Relaxed crystal structures

MgCd2GeTe4 (I-4), relaxed in r2SCAN:
{"group": "I-4", "cell": {"a": 6.588, "c": 13.161}, "sites": [["Cd", "2a", 0, 0, 0], ["Cd", "2c", 0, 0.5, 0.25], ["Ge", "2b", 0, 0, 0.5], ["Mg", "2d", 0, 0.5, 0.75], ["Te", "8g", 0.2517, 0.2573, 0.6282]]}

CaMgCd2Te4 (I-4), relaxed in r2SCAN:
{"group": "I-4", "cell": {"a": 6.67, "c": 13.321}, "sites": [["Cd", "2a", 0, 0, 0], ["Cd", "2c", 0, 0.5, 0.25], ["Ca", "2b", 0, 0, 0.5], ["Mg", "2d", 0, 0.5, 0.75], ["Te", "8g", 0.2601, 0.2661, 0.6321]]}

MgCd2ZnTe4 (I-4), relaxed in r2SCAN:
{"group": "I-4", "cell": {"a": 6.421, "c": 12.835}, "sites": [["Cd", "2a", 0, 0, 0], ["Cd", "2c", 0, 0.5, 0.25], ["Zn", "2b", 0, 0, 0.5], ["Mg", "2d", 0, 0.5, 0.75], ["Te", "8g", 0.2347, 0.2407, 0.6211]]}

MgCd2MnTe4 (I-4), relaxed in r2SCAN:
{"group": "I-4", "cell": {"a": 6.477, "c": 12.953}, "sites": [["Cd", "2a", 0, 0, 0], ["Cd", "2c", 0, 0.5, 0.25], ["Mn", "2b", 0, 0, 0.5], ["Mg", "2d", 0, 0.5, 0.75], ["Te", "8g", 0.2403, 0.2462, 0.6233]]}

MgCd2ZnTe4 (P-4m2), relaxed in r2SCAN:
{"group": "P-4m2", "cell": {"a": 4.531, "c": 12.901}, "sites": [["Zn", "1a", 0, 0, 0], ["Mg", "1d", 0, 0, 0.5], ["Cd", "2f", 0.5, 0.5, 0.2427], ["Te", "2g", 0, 0.5, 0.1114], ["Te", "2g", 0, 0.5, 0.6259]]}

Cd2ZnBeTe4 (I-4), relaxed in r2SCAN:
{"group": "I-4", "cell": {"a": 6.258, "c": 12.215}, "sites": [["Cd", "2a", 0, 0, 0], ["Cd", "2c", 0, 0.5, 0.25], ["Zn", "2b", 0, 0, 0.5], ["Be", "2d", 0, 0.5, 0.75], ["Te", "8g", 0.2127, 0.2631, 0.6305]]}

Cd2ZnBeTe4 (I-4), relaxed in PBEsol:
{"group": "I-4", "cell": {"a": 6.192, "c": 12.113}, "sites": [["Cd", "2a", 0, 0, 0], ["Cd", "2c", 0, 0.5, 0.25], ["Zn", "2b", 0, 0, 0.5], ["Be", "2d", 0, 0.5, 0.75], ["Te", "8g", 0.2129, 0.2635, 0.6308]]}

Cd2ZnBeTe4 (Pc), relaxed in PBEsol:
{"group": "Pn", "cell": {"a": 8.699, "b": 7.478, "c": 7.142, "beta": 89.91}, "sites": [["Zn", "2a", 0.125, 0.8265, 0], ["Be", "2a", 0.8725, 0.6732, 0.4979], ["Cd", "2a", 0.6211, 0.8332, 0.0017], ["Cd", "2a", 0.3739, 0.6583, 0.4991], ["Te", "2a", 0.1005, 0.8154, 0.3677], ["Te", "2a", 0.6458, 0.8372, 0.393], ["Te", "2a", 0.8839, 0.6837, 0.8395], ["Te", "2a", 0.3627, 0.6361, 0.8915]]}

MgCd2BeTe4 (I-4), relaxed in PBEsol:
{"group": "I-4", "cell": {"a": 6.246, "c": 12.473}, "sites": [["Cd", "2a", 0, 0, 0], ["Cd", "2c", 0, 0.5, 0.25], ["Mg", "2b", 0, 0, 0.5], ["Be", "2d", 0, 0.5, 0.75], ["Te", "8g", 0.2224, 0.2736, 0.6349]]}

Cd2ZnBeTe4 (I-42m), relaxed in r2SCAN:
{"group": "I-42m", "cell": {"a": 6.175, "c": 12.604}, "sites": [["Zn", "2a", 0, 0, 0], ["Be", "2b", 0, 0, 0.5], ["Cd", "4d", 0, 0.5, 0.25], ["Te", "8i", 0.2635, 0.2635, 0.1097]]}

LiCd2AlTe4 (I-4), relaxed in r2SCAN:
{"group": "I-4", "cell": {"a": 6.362, "c": 12.801}, "sites": [["Cd", "2a", 0, 0, 0], ["Cd", "2c", 0, 0.5, 0.25], ["Li", "2b", 0, 0, 0.5], ["Al", "2d", 0, 0.5, 0.75], ["Te", "8g", 0.2278, 0.2579, 0.6274]]}
